Relaxed structures: Fm-3m Mg2Ge(111) on F-43m BeTe(110)

5 cells of Mg2Ge(111) on 4 of BeTe(110), with [1-21] along [1-10]; the film is strained by +2.8% and +0.7% in the plane and −0.6% along its normal. The learned potential PET-MAD placed the film on the substrate, for up to three pairs of terminations. DFT then relaxed up to 6 Å on each side of the interface, with the rest of the substrate held and the rest of the film rigid, and the same atoms of each slab alone.

The interface (40 Be, 35 Ge, 70 Mg and 40 Te atoms), relaxed in r2SCAN+rVV10:
185
Lattice="-7.983 0 0 -3.9915 -11.2897 0 0 0 57.6" pbc="T T F"
Te -7.978 -9.989 6.622
Te -3.986 -9.989 6.622
Te -7.978 -4.344 6.622
Te -3.986 -4.344 6.622
Be -9.974 -8.877 7.263
Be -5.982 -8.877 7.263
Be -5.982 -3.232 7.263
Be -1.99 -3.232 7.263
Be -7.981 -11.277 8.703
Be -3.989 -11.277 8.703
Be -7.981 -5.632 8.703
Be -3.989 -5.632 8.703
Te -9.976 -7.053 8.786
Te -5.985 -7.053 8.786
Te -5.985 -1.408 8.786
Te -1.993 -1.408 8.786
Te -7.981 -9.89 10.75
Te -3.99 -9.89 10.75
Te -7.981 -4.246 10.75
Te -3.989 -4.246 10.75
Be -9.977 -8.478 10.776
Be -5.985 -8.478 10.776
Be -5.985 -2.833 10.776
Be -1.994 -2.833 10.776
Te -9.979 -7.056 12.747
Te -5.987 -7.056 12.747
Be -7.983 -5.645 12.747
Be -3.991 -5.645 12.747
Te -5.987 -1.411 12.747
Te -1.996 -1.411 12.747
Be -3.991 0 12.747
Be 0 0 12.747
Te -7.983 -9.879 14.742
Te -3.991 -9.879 14.742
Be -9.979 -8.467 14.742
Be -5.987 -8.467 14.742
Te -7.983 -4.234 14.742
Te -3.991 -4.234 14.742
Be -5.987 -2.822 14.742
Be -1.996 -2.822 14.742
Te -9.979 -7.056 16.738
Te -5.987 -7.056 16.738
Be -7.983 -5.645 16.738
Be -3.991 -5.645 16.738
Te -5.987 -1.411 16.738
Te -1.996 -1.411 16.738
Be -3.991 0 16.738
Be 0 0 16.738
Te -7.983 -9.879 18.734
Te -3.991 -9.879 18.734
Be -9.979 -8.467 18.734
Be -5.987 -8.467 18.734
Te -7.983 -4.234 18.734
Te -3.991 -4.234 18.734
Be -5.987 -2.822 18.734
Be -1.996 -2.822 18.734
Te -9.995 -7.071 20.737
Te -5.998 -7.079 20.734
Be -7.991 -5.664 20.716
Be -4.01 -5.66 20.71
Te -6.011 -1.388 20.719
Te -1.998 -1.403 20.722
Be -4.002 -0.006 20.719
Be -4.008 -11.238 20.813
Te -8.014 -9.886 22.735
Be -10.053 -8.536 22.709
Be -5.963 -8.513 22.724
Te -7.986 -4.207 22.705
Te -4.03 -4.192 22.694
Be -6.026 -2.759 22.716
Be -1.999 -2.818 22.703
Te -4.017 -9.943 22.91
Be -4.035 -5.93 24.298
Be -4.085 -0.358 24.334
Be -8.013 -5.869 24.392
Te -10.012 -7.099 24.718
Te -2.054 -1.503 24.729
Te -6.026 -7.135 24.77
Te -6.048 -1.58 24.864
Be -8.057 -0.237 25.442
Mg -5.642 -8.766 27.291
Mg -9.486 -11.202 27.449
Mg -1.694 -2.261 27.421
Mg -9.585 -6.678 27.524
Mg -5.546 -4.351 27.485
Ge -4.251 -11.123 27.82
Ge -8.23 -8.935 28.2
Ge -8.222 -4.419 28.152
Ge -4.253 -6.607 28.265
Ge -4.247 -2.151 28.347
Mg -6.899 -11.156 29.107
Mg -10.931 -8.92 29.076
Mg -6.912 -2.149 29.108
Mg -6.892 -6.654 29.173
Mg -2.939 -4.404 29.224
Mg -8.248 -8.937 30.944
Mg -4.252 -11.168 30.992
Mg -4.26 -6.65 30.99
Mg -8.244 -4.411 30.955
Mg -4.247 -2.14 31.012
Ge -6.88 -11.171 31.873
Ge -10.917 -8.937 31.852
Ge -6.931 -6.665 31.904
Ge -2.913 -4.406 31.934
Ge -6.942 -2.124 31.862
Mg -9.578 -11.176 32.795
Mg -5.587 -8.918 32.795
Mg -9.578 -6.66 32.795
Mg -5.587 -4.402 32.795
Mg -1.595 -2.144 32.795
Mg -6.92 -11.176 34.627
Mg -10.912 -8.918 34.627
Mg -6.92 -6.66 34.627
Mg -2.929 -4.402 34.627
Mg -6.92 -2.144 34.627
Ge -9.579 -11.176 35.531
Ge -5.588 -8.918 35.531
Ge -9.579 -6.66 35.531
Ge -5.588 -4.402 35.531
Ge -1.596 -2.144 35.531
Mg -4.256 -11.176 36.434
Mg -8.248 -8.918 36.434
Mg -4.256 -6.66 36.434
Mg -8.248 -4.402 36.434
Mg -4.256 -2.144 36.434
Mg -9.581 -11.176 38.265
Mg -5.59 -8.918 38.265
Mg -9.581 -6.66 38.265
Mg -5.59 -4.402 38.265
Mg -1.598 -2.144 38.265
Ge -4.258 -11.176 39.169
Ge -8.249 -8.918 39.169
Ge -4.258 -6.66 39.169
Ge -8.249 -4.402 39.169
Ge -4.258 -2.144 39.169
Mg -6.917 -11.176 40.072
Mg -10.909 -8.918 40.072
Mg -6.918 -6.66 40.072
Mg -2.926 -4.402 40.072
Mg -6.918 -2.144 40.072
Mg -4.259 -11.176 41.904
Mg -8.251 -8.918 41.904
Mg -4.259 -6.66 41.904
Mg -8.251 -4.402 41.904
Mg -4.259 -2.144 41.904
Ge -6.918 -11.176 42.808
Ge -10.91 -8.918 42.808
Ge -6.918 -6.66 42.808
Ge -2.927 -4.402 42.808
Ge -6.918 -2.144 42.808
Mg -9.578 -11.176 43.711
Mg -5.587 -8.918 43.711
Mg -9.578 -6.66 43.711
Mg -5.587 -4.402 43.711
Mg -1.595 -2.144 43.711
Mg -6.92 -11.176 45.542
Mg -10.912 -8.918 45.542
Mg -6.92 -6.66 45.542
Mg -2.929 -4.402 45.542
Mg -6.92 -2.144 45.542
Ge -9.58 -11.176 46.428
Ge -5.589 -8.918 46.428
Ge -9.58 -6.66 46.428
Ge -5.589 -4.402 46.428
Ge -1.597 -2.144 46.428
Mg -4.256 -11.177 47.359
Mg -8.248 -8.919 47.359
Mg -4.256 -6.661 47.359
Mg -8.248 -4.403 47.359
Mg -4.256 -2.145 47.359
Mg -9.587 -11.176 49.152
Mg -5.595 -8.918 49.152
Mg -9.587 -6.66 49.152
Mg -5.595 -4.402 49.152
Mg -1.604 -2.145 49.152
Ge -4.273 -11.178 50.143
Ge -8.264 -8.92 50.143
Ge -4.273 -6.662 50.143
Ge -8.264 -4.404 50.143
Ge -4.273 -2.147 50.143
Mg -6.931 -11.176 50.797
Mg -10.923 -8.918 50.797
Mg -6.931 -6.66 50.797
Mg -2.94 -4.402 50.797
Mg -6.931 -2.144 50.797

The strained slab of Fm-3m Mg2Ge(111) alone (35 Ge and 70 Mg atoms), relaxed in r2SCAN+rVV10:
105
Lattice="-7.983 0 0 -3.9915 -11.2897 0 0 0 38.4" pbc="T T F"
Mg -9.643 -11.19 7.572
Mg -5.65 -8.932 7.568
Mg -9.644 -6.675 7.571
Mg -5.652 -4.415 7.57
Mg -1.663 -2.157 7.572
Ge -4.32 -11.19 8.235
Ge -8.31 -8.93 8.235
Ge -4.319 -6.673 8.236
Ge -8.311 -4.416 8.235
Ge -4.32 -2.159 8.237
Mg -6.983 -11.187 9.223
Mg -10.977 -8.932 9.222
Mg -6.98 -6.674 9.223
Mg -2.993 -4.416 9.222
Mg -6.984 -2.157 9.222
Mg -4.33 -11.186 11.016
Mg -8.323 -8.928 11.015
Mg -4.33 -6.669 11.016
Mg -8.321 -4.412 11.015
Mg -4.33 -2.154 11.016
Ge -6.991 -11.185 11.946
Ge -10.983 -8.928 11.945
Ge -6.991 -6.669 11.946
Ge -2.999 -4.411 11.946
Ge -6.991 -2.154 11.945
Mg -9.651 -11.186 12.83
Mg -5.659 -8.928 12.83
Mg -9.651 -6.67 12.83
Mg -5.659 -4.412 12.83
Mg -1.668 -2.154 12.83
Mg -6.992 -11.185 14.662
Mg -10.984 -8.927 14.662
Mg -6.993 -6.669 14.662
Mg -3.001 -4.411 14.662
Mg -6.992 -2.154 14.662
Ge -9.652 -11.185 15.566
Ge -5.66 -8.928 15.566
Ge -9.652 -6.67 15.566
Ge -5.66 -4.412 15.566
Ge -1.669 -2.154 15.566
Mg -4.329 -11.186 16.469
Mg -8.32 -8.928 16.469
Mg -4.329 -6.67 16.469
Mg -8.32 -4.412 16.469
Mg -4.329 -2.154 16.469
Mg -9.653 -11.185 18.3
Mg -5.662 -8.927 18.3
Mg -9.653 -6.669 18.3
Mg -5.662 -4.411 18.3
Mg -1.671 -2.154 18.3
Ge -4.33 -11.185 19.204
Ge -8.321 -8.928 19.204
Ge -4.33 -6.67 19.204
Ge -8.321 -4.412 19.204
Ge -4.33 -2.154 19.204
Mg -6.99 -11.186 20.108
Mg -10.981 -8.928 20.108
Mg -6.99 -6.67 20.108
Mg -2.998 -4.412 20.108
Mg -6.99 -2.154 20.108
Mg -4.332 -11.185 21.939
Mg -8.323 -8.927 21.939
Mg -4.332 -6.669 21.939
Mg -8.323 -4.411 21.939
Mg -4.332 -2.154 21.939
Ge -6.991 -11.185 22.843
Ge -10.982 -8.928 22.843
Ge -6.991 -6.67 22.843
Ge -2.999 -4.412 22.843
Ge -6.991 -2.154 22.843
Mg -9.651 -11.186 23.746
Mg -5.659 -8.928 23.746
Mg -9.651 -6.67 23.746
Mg -5.659 -4.412 23.746
Mg -1.668 -2.154 23.746
Mg -6.992 -11.185 25.577
Mg -10.984 -8.927 25.577
Mg -6.993 -6.669 25.577
Mg -3.001 -4.411 25.577
Mg -6.992 -2.154 25.577
Ge -9.652 -11.186 26.463
Ge -5.661 -8.928 26.463
Ge -9.652 -6.67 26.463
Ge -5.661 -4.412 26.463
Ge -1.669 -2.154 26.463
Mg -4.328 -11.186 27.394
Mg -8.32 -8.928 27.394
Mg -4.329 -6.67 27.394
Mg -8.32 -4.412 27.394
Mg -4.328 -2.154 27.394
Mg -9.659 -11.186 29.187
Mg -5.667 -8.928 29.187
Mg -9.659 -6.67 29.187
Mg -5.667 -4.412 29.187
Mg -1.676 -2.154 29.187
Ge -4.345 -11.188 30.178
Ge -8.336 -8.93 30.178
Ge -4.345 -6.672 30.178
Ge -8.336 -4.414 30.178
Ge -4.345 -2.156 30.178
Mg -7.004 -11.185 30.832
Mg -10.995 -8.928 30.832
Mg -7.004 -6.67 30.832
Mg -3.012 -4.412 30.832
Mg -7.004 -2.154 30.832
